Relaxed surfaces of V2P (Amm2)

Miller indices refer to the conventional cell with roughly a = 3.2 Å, b = 41.2 Å, c = 6.2 Å. A slab's termination, or an adsorbate's site, needn't be the most stable one. Unless it was free, the lattice is the bulk crystal's, which may come from another functional.

A (120) slab (44 P and 88 V atoms, net moment 7.2 μB), relaxed in r2SCAN with the first 48 atoms held:
132
Lattice="6.2041 0 0 3.1021 20.891 0 0 0 27.2424" pbc="T T F"
V 2.442 15.07 11.278
V 1.33 5.361 11.393
V 4.972 16.789 11.547
V 4.44 6.603 11.588
V 8.042 17.944 11.728
V 6.945 8.278 11.85
P 3.137 8.89 11.946
P 3.117 20.14 12.072
V 5.635 20.14 12.072
P 6.239 10.499 12.198
V 3.843 11.112 12.294
V 4.94 1.445 12.417
V 1.87 2.6 12.598
V 7.542 12.787 12.557
V 4.432 14.028 12.752
V 5.544 4.319 12.867
P 3.151 4.916 12.96
V 6.932 15.734 13.019
P 3.143 16.304 13.108
P 6.257 6.536 13.214
V 2.452 7.144 13.31
P 6.208 18.033 13.379
V 3.904 18.481 13.449
V 4.953 8.822 13.572
V 7.702 19.89 13.67
V 1.851 10.066 13.767
V 0.802 0.407 13.891
P 3.106 0.856 13.961
V 5.554 11.745 14.03
P 3.155 12.352 14.126
P 6.245 2.585 14.232
V 3.83 3.154 14.321
P 6.253 13.973 14.38
V 2.442 14.569 14.473
V 1.33 4.86 14.588
V 4.972 16.288 14.742
V 4.44 6.102 14.783
V 8.042 17.443 14.923
V 6.945 7.777 15.045
P 3.137 8.39 15.141
P 3.117 19.639 15.267
V 5.635 19.639 15.267
P 6.239 9.998 15.393
V 3.843 10.611 15.489
V 4.94 0.945 15.612
V 1.87 2.1 15.793
V 7.542 12.286 15.752
V 4.432 13.528 15.946
V 7.568 20.654 7.38
P 3.166 1.824 7.509
V 0.82 1.405 7.596
P 3.279 13.326 7.622
P 6.285 3.676 7.713
V 2 11.215 7.673
P 5.886 15.642 7.651
V 3.891 4.09 7.939
V 5.78 13.264 7.925
V 8.274 15.375 8.072
V 1.249 5.786 8.348
V 4.37 7.124 8.543
P 3.231 9.334 8.539
V 4.906 17.589 8.52
P 3.351 20.266 8.544
V 7.05 8.838 8.721
V 7.954 18.467 8.699
P 6.212 11.074 8.831
V 5.703 20.821 9.004
V 4.999 1.979 9.22
V 3.917 11.621 9.168
V 1.857 2.977 9.388
V 7.727 13.204 9.455
V 4.366 14.565 9.54
V 5.543 4.796 9.72
P 3.139 5.394 9.704
V 6.851 16.242 9.814
P 3.072 16.757 9.779
P 6.237 7.072 9.979
V 2.449 7.655 10.134
P 6.209 18.586 10.235
V 4.985 9.392 10.344
V 3.895 18.921 10.353
V 7.783 20.387 10.359
V 0.784 0.836 10.577
V 1.86 10.518 10.566
P 3.127 1.353 10.807
V 5.604 12.251 10.842
P 6.261 3.045 11.042
P 3.231 12.872 10.973
V 3.833 3.65 11.114
P 6.251 14.475 11.154
V 5.517 3.827 16.055
P 3.138 4.418 16.183
V 6.928 15.232 16.219
P 3.146 15.834 16.293
P 6.328 6.019 16.368
V 2.495 6.645 16.499
P 6.206 17.515 16.513
V 3.888 18.034 16.749
V 4.956 8.379 16.769
V 7.723 19.366 16.867
V 1.879 9.51 16.99
V 3.861 20.808 17.061
P 3.089 0.282 17.177
V 5.549 11.241 17.2
P 3.126 11.817 17.357
P 6.179 2.148 17.531
V 3.752 2.649 17.52
P 6.232 13.507 17.647
V 2.418 14.088 17.616
V 1.271 4.339 17.808
V 4.613 5.695 17.882
V 4.928 15.875 17.946
V 8.061 16.916 18.089
V 7.01 7.291 18.161
V 5.636 18.926 18.3
P 3.104 7.845 18.5
V 4.947 0.451 18.645
V 3.96 10.062 18.612
P 3.083 19.258 18.735
V 1.816 1.455 18.794
P 6.348 9.585 18.821
V 7.463 11.781 18.797
V 4.345 13.089 18.987
V 5.2 3.545 19.251
V 2.666 5.685 19.43
V 6.949 14.861 19.409
P 3.153 15.157 19.628
P 2.817 3.323 19.711
P 6.38 5.596 19.72
V 5.097 7.7 19.657
V 3.954 17.374 19.739
P 6.286 17.153 19.769

A (001) slab (44 P and 88 V atoms, net moment 2.9 μB), relaxed in r2SCAN with the first 55 atoms held:
132
Lattice="3.2339 0 0 0 41.2784 0 0 0 28.3399" pbc="T T F"
V 0 8.885 11.692
V 0 16.433 11.68
V 0 24.845 11.68
V 0 32.393 11.692
V 0 1.426 11.754
V 0 39.853 11.754
V 0 5.933 12.281
V 0 13.449 12.29
V 0 27.829 12.29
V 0 35.345 12.281
V 0 20.639 12.449
V 1.617 3.392 12.822
V 1.617 10.949 12.803
V 1.617 18.416 12.789
V 1.617 22.862 12.789
V 1.617 30.329 12.803
V 1.617 37.886 12.822
V 1.617 7.991 13.403
V 1.617 15.507 13.394
V 1.617 25.771 13.394
V 1.617 33.287 13.403
V 1.617 0 13.484
P 0 1.88 14.057
P 1.617 5.736 14.102
P 0 9.506 14.088
P 1.617 13.263 14.107
P 0 17.01 14.094
P 1.617 20.639 14.068
P 0 24.269 14.094
P 1.617 28.015 14.107
P 0 31.773 14.088
P 1.617 35.543 14.102
P 0 39.399 14.057
V 0 4.206 14.782
V 0 11.754 14.794
V 0 29.525 14.794
V 0 37.072 14.782
V 0 19.213 14.856
V 0 22.065 14.856
V 0 7.19 15.392
V 0 14.706 15.384
V 0 26.572 15.384
V 0 34.088 15.392
V 0 0 15.551
V 1.617 2.223 15.891
V 1.617 9.69 15.905
V 1.617 17.247 15.924
V 1.617 24.031 15.924
V 1.617 31.588 15.905
V 1.617 39.055 15.891
V 1.617 5.132 16.496
V 1.617 12.648 16.505
V 1.617 28.631 16.505
V 1.617 36.146 16.496
V 1.617 20.639 16.586
V 1.617 0 7.533
P 0 1.874 7.778
P 0 39.405 7.778
P 1.617 5.946 7.908
P 1.617 13.335 7.905
P 1.617 27.943 7.905
P 1.617 35.332 7.908
V 0 4.225 8.452
V 0 11.61 8.532
V 0 29.668 8.532
V 0 37.054 8.452
V 0 0 9.339
V 0 7.16 9.3
V 0 14.582 9.304
V 0 26.697 9.304
V 0 34.118 9.3
V 1.617 2.221 9.704
V 1.617 39.058 9.704
V 1.617 9.689 9.85
V 1.617 17.182 9.872
V 1.617 24.096 9.872
V 1.617 31.589 9.85
V 1.617 5.13 10.218
V 1.617 36.148 10.218
V 1.617 12.633 10.256
V 1.617 28.645 10.256
V 1.617 20.639 10.533
P 0 18.778 10.813
P 0 22.5 10.813
P 0 3.633 10.941
P 0 37.646 10.941
P 1.617 0 10.998
P 1.617 7.355 11.032
P 0 11.131 10.968
P 1.617 14.872 11.03
P 1.617 26.406 11.03
P 0 30.147 10.968
P 1.617 33.923 11.032
P 0 3.614 17.184
P 1.617 7.393 17.216
P 0 11.123 17.172
P 1.617 14.93 17.191
P 0 18.777 17.186
P 0 22.502 17.186
P 1.617 26.348 17.191
P 0 30.155 17.172
P 1.617 33.885 17.216
P 0 37.665 17.184
P 1.617 0 17.262
V 0 8.89 17.947
V 0 16.424 17.938
V 0 24.854 17.938
V 0 32.389 17.947
V 0 1.493 18.162
V 0 39.786 18.162
V 0 5.965 18.338
V 0 13.479 18.313
V 0 27.799 18.313
V 0 35.313 18.338
V 0 20.639 18.781
V 1.617 3.653 18.896
V 1.617 10.884 18.905
V 1.617 30.395 18.905
V 1.617 37.626 18.896
V 1.617 18.428 19.012
V 1.617 22.85 19.012
V 1.617 15.292 19.604
V 1.617 25.986 19.604
V 1.617 7.898 19.676
V 1.617 33.381 19.676
P 0 9.623 20.282
P 0 31.656 20.282
P 0 16.882 20.358
P 0 24.396 20.358
P 1.617 20.639 20.514
V 0 19.086 21.198
V 0 22.193 21.198
